Relaxed structures: Fm-3m Al(111) on Pnma Ba3GeO(010)

17 cells of Al(111) on 2 of Ba3GeO(010), with [2-31] along [001]; the film is strained by +1.5% and −3.7% in the plane and +1.1% along its normal. The learned potential PET-MAD placed the film on the substrate, for up to three pairs of terminations. DFT then relaxed up to 6 Å on each side of the interface, with the rest of the substrate held and the rest of the film rigid, and the same atoms of each slab alone.

The interface (Al102Ba60Ge20O20), relaxed in r2SCAN+rVV10:
202
Lattice="7.5074 0 0 0 15.1718 0 0 0 53.76" pbc="T T F"
O 4.145 3.684 6.621
O 4.145 11.27 6.621
Ba 5.199 1.669 6.683
Ba 5.199 9.255 6.683
Ba 5.694 5.381 6.791
Ba 5.694 12.967 6.791
Ba 2.91 3.92 8.761
Ba 2.91 11.506 8.761
Ba 0.664 0.147 8.941
Ge 7.208 3.423 8.919
Ba 0.664 7.733 8.941
Ge 7.208 11.009 8.919
Ge 3.862 7.307 9.018
Ge 3.862 14.893 9.018
Ba 5.843 5.399 11.149
Ba 5.843 12.985 11.149
Ba 5.333 1.646 11.173
Ba 5.333 9.232 11.173
O 0.057 7.572 11.503
O 0.057 15.158 11.503
O 3.684 3.782 11.598
O 3.684 11.368 11.598
Ba 1.61 2.164 11.993
Ba 2.143 5.957 11.993
Ba 1.61 9.75 11.993
Ba 2.143 13.543 11.993
Ge 3.682 0.236 14.266
Ba 4.296 3.687 14.266
Ge 0.071 4.029 14.266
Ba 6.965 7.48 14.266
Ge 3.682 7.822 14.266
Ba 4.296 11.273 14.266
Ge 0.071 11.615 14.266
Ba 6.965 15.066 14.266
Ba 1.61 2.164 16.539
Ba 2.143 5.957 16.539
Ba 1.61 9.75 16.539
Ba 2.143 13.543 16.539
O 0 0 16.941
O 3.754 3.793 16.941
O 0 7.586 16.941
O 3.754 11.379 16.941
Ba 5.364 1.629 17.344
Ba 5.897 5.422 17.344
Ba 5.364 9.215 17.344
Ba 5.897 13.008 17.344
Ba 0.542 0.106 19.617
Ge 7.436 3.557 19.617
Ba 3.212 3.899 19.617
Ge 3.825 7.35 19.617
Ba 0.542 7.692 19.617
Ge 7.436 11.143 19.617
Ba 3.212 11.485 19.617
Ge 3.825 14.936 19.617
Ba 5.364 1.629 21.889
Ba 5.897 5.422 21.889
Ba 5.364 9.215 21.889
Ba 5.897 13.008 21.889
O 0 0 22.292
O 3.754 3.793 22.292
O 0 7.586 22.292
O 3.754 11.379 22.292
Ba 1.61 2.164 22.694
Ba 2.143 5.957 22.694
Ba 1.61 9.75 22.694
Ba 2.143 13.543 22.694
Ge 3.682 0.236 24.967
Ba 4.296 3.687 24.967
Ge 0.071 4.029 24.967
Ba 6.965 7.48 24.967
Ge 3.682 7.822 24.967
Ba 4.296 11.273 24.967
Ge 0.071 11.615 24.967
Ba 6.965 15.066 24.967
Ba 1.61 2.164 27.24
Ba 2.143 5.957 27.24
Ba 1.61 9.75 27.24
Ba 2.143 13.543 27.24
O 3.72 3.793 27.615
O 3.67 11.383 27.626
O 0.057 7.602 27.738
O 0.074 15.16 27.749
Ba 5.835 5.443 28.047
Ba 5.346 9.288 28.039
Ba 5.36 1.69 28.06
Ba 5.822 13.058 28.076
Ge 3.837 7.272 30.095
Ge 7.339 3.424 30.177
Ge 7.164 11.036 30.242
Ge 3.901 14.873 30.196
Ba 0.662 7.796 30.31
Ba 0.719 0.124 30.366
Ba 2.839 11.532 30.464
Ba 3.03 4.016 30.669
Ba 6.219 5.393 32.424
Ba 5.27 1.576 32.519
Ba 4.929 9.019 32.54
Ba 5.655 12.831 32.504
O 3.65 11.184 32.846
O 4.317 3.871 32.967
Al 3.081 11.251 34.519
Al 4.125 4.059 34.725
Al 1.163 0.517 35.422
Al 2.027 5.898 35.436
Al 7.34 7.661 35.356
Al 0.365 10.338 35.421
Al 0.789 12.99 35.441
Al 1.601 3.204 35.498
Al 4.692 6.713 35.504
Al 2.538 8.627 35.484
Al 3.414 13.869 35.487
Al 6.064 14.78 35.511
Al 3.798 1.431 35.631
Al 6.461 2.317 35.627
Al 6.862 4.964 35.66
Al 5.171 9.461 35.73
Al 5.595 12.1 35.717
Al 2.757 0.233 37.837
Al 0.574 2.02 37.836
Al 3.207 2.934 37.835
Al 1.014 4.708 37.833
Al 3.643 5.583 37.789
Al 6.287 6.507 37.818
Al 1.431 7.381 37.771
Al 6.788 9.157 37.842
Al 1.918 10.066 37.789
Al 7.239 11.826 37.841
Al 2.339 12.723 37.792
Al 0.129 14.51 37.787
Al 5.416 1.125 37.864
Al 5.831 3.812 37.877
Al 4.071 8.258 37.864
Al 4.521 10.955 37.912
Al 4.971 13.638 37.858
Al 7.019 0.832 40.145
Al 2.162 1.725 40.145
Al 4.811 2.617 40.145
Al 7.461 3.51 40.145
Al 2.603 4.402 40.145
Al 5.253 5.295 40.145
Al 0.395 6.187 40.145
Al 3.045 7.08 40.145
Al 5.695 7.972 40.145
Al 0.837 8.865 40.145
Al 3.487 9.757 40.145
Al 6.136 10.649 40.145
Al 1.279 11.542 40.145
Al 3.928 12.434 40.145
Al 6.578 13.327 40.145
Al 1.72 14.219 40.145
Al 4.37 15.112 40.145
Al 1.131 0.535 42.467
Al 3.781 1.427 42.467
Al 6.431 2.32 42.467
Al 1.573 3.212 42.467
Al 4.223 4.105 42.467
Al 6.872 4.997 42.467
Al 2.015 5.89 42.467
Al 4.664 6.782 42.467
Al 7.314 7.675 42.467
Al 2.456 8.567 42.467
Al 5.106 9.459 42.467
Al 0.248 10.352 42.467
Al 2.898 11.244 42.467
Al 5.547 12.137 42.467
Al 0.69 13.029 42.467
Al 3.339 13.922 42.467
Al 5.989 14.814 42.467
Al 2.719 0.235 44.781
Al 5.368 1.128 44.781
Al 0.511 2.02 44.781
Al 3.16 2.912 44.781
Al 5.81 3.805 44.781
Al 0.952 4.697 44.781
Al 3.602 5.59 44.781
Al 6.252 6.482 44.781
Al 1.394 7.375 44.781
Al 4.043 8.267 44.781
Al 6.693 9.16 44.781
Al 1.835 10.052 44.781
Al 4.485 10.945 44.781
Al 7.135 11.837 44.781
Al 2.277 12.729 44.781
Al 4.927 13.622 44.781
Al 0.069 14.514 44.781
Al 6.969 0.834 47.117
Al 2.111 1.726 47.117
Al 4.761 2.619 47.117
Al 7.411 3.511 47.117
Al 2.553 4.404 47.117
Al 5.203 5.296 47.117
Al 0.345 6.189 47.117
Al 2.994 7.081 47.117
Al 5.644 7.974 47.117
Al 0.786 8.866 47.117
Al 3.436 9.759 47.117
Al 6.086 10.651 47.117
Al 1.228 11.543 47.117
Al 3.878 12.436 47.117
Al 6.527 13.328 47.117
Al 1.67 14.221 47.117
Al 4.319 15.113 47.117

The strained slab of Fm-3m Al(111) alone (Al102), relaxed in r2SCAN+rVV10:
102
Lattice="7.5074 0 0 0 15.1718 0 0 0 25.6" pbc="T T F"
Al 1.187 0.522 6.989
Al 3.836 1.415 6.989
Al 6.485 2.306 6.988
Al 1.627 3.199 6.988
Al 4.277 4.091 6.989
Al 6.927 4.985 6.988
Al 2.069 5.877 6.989
Al 4.719 6.769 6.988
Al 7.369 7.662 6.988
Al 2.512 8.554 6.989
Al 5.162 9.446 6.988
Al 0.304 10.339 6.989
Al 2.954 11.231 6.989
Al 5.604 12.124 6.989
Al 0.746 13.016 6.989
Al 3.396 13.909 6.989
Al 6.045 14.802 6.989
Al 2.784 0.223 9.325
Al 5.434 1.115 9.325
Al 0.576 2.008 9.326
Al 3.226 2.9 9.325
Al 5.875 3.792 9.325
Al 1.018 4.685 9.325
Al 3.668 5.577 9.325
Al 6.317 6.47 9.325
Al 1.459 7.362 9.325
Al 4.109 8.255 9.325
Al 6.759 9.147 9.325
Al 1.901 10.04 9.325
Al 4.551 10.932 9.325
Al 7.2 11.825 9.325
Al 2.343 12.717 9.325
Al 4.992 13.61 9.325
Al 0.135 14.502 9.325
Al 7.015 0.815 11.639
Al 2.157 1.708 11.639
Al 4.807 2.6 11.639
Al 7.456 3.492 11.639
Al 2.599 4.385 11.639
Al 5.248 5.277 11.639
Al 0.391 6.17 11.639
Al 3.04 7.062 11.639
Al 5.69 7.955 11.639
Al 0.832 8.847 11.639
Al 3.482 9.74 11.639
Al 6.132 10.632 11.639
Al 1.274 11.525 11.639
Al 3.923 12.417 11.639
Al 6.573 13.31 11.639
Al 1.716 14.202 11.639
Al 4.365 15.094 11.639
Al 1.127 0.517 13.962
Al 3.776 1.41 13.962
Al 6.426 2.302 13.962
Al 1.568 3.195 13.962
Al 4.218 4.087 13.962
Al 6.868 4.98 13.962
Al 2.01 5.872 13.962
Al 4.66 6.765 13.962
Al 7.309 7.657 13.962
Al 2.451 8.55 13.962
Al 5.101 9.442 13.962
Al 0.243 10.335 13.962
Al 2.893 11.227 13.962
Al 5.543 12.12 13.962
Al 0.685 13.012 13.962
Al 3.335 13.904 13.962
Al 5.984 14.797 13.962
Al 2.714 0.218 16.276
Al 5.364 1.11 16.276
Al 0.506 2.003 16.276
Al 3.156 2.895 16.276
Al 5.805 3.788 16.276
Al 0.947 4.68 16.276
Al 3.597 5.573 16.276
Al 6.247 6.465 16.276
Al 1.389 7.357 16.276
Al 4.039 8.25 16.276
Al 6.688 9.142 16.276
Al 1.831 10.035 16.276
Al 4.48 10.927 16.276
Al 7.13 11.82 16.276
Al 2.272 12.712 16.276
Al 4.922 13.605 16.276
Al 0.064 14.497 16.276
Al 6.964 0.817 18.612
Al 2.107 1.709 18.612
Al 4.756 2.602 18.612
Al 7.406 3.494 18.612
Al 2.548 4.387 18.612
Al 5.198 5.279 18.612
Al 0.34 6.171 18.612
Al 2.99 7.064 18.612
Al 5.639 7.956 18.612
Al 0.782 8.849 18.612
Al 3.431 9.741 18.612
Al 6.081 10.634 18.612
Al 1.223 11.526 18.612
Al 3.873 12.419 18.612
Al 6.523 13.311 18.612
Al 1.665 14.204 18.612
Al 4.315 15.096 18.612
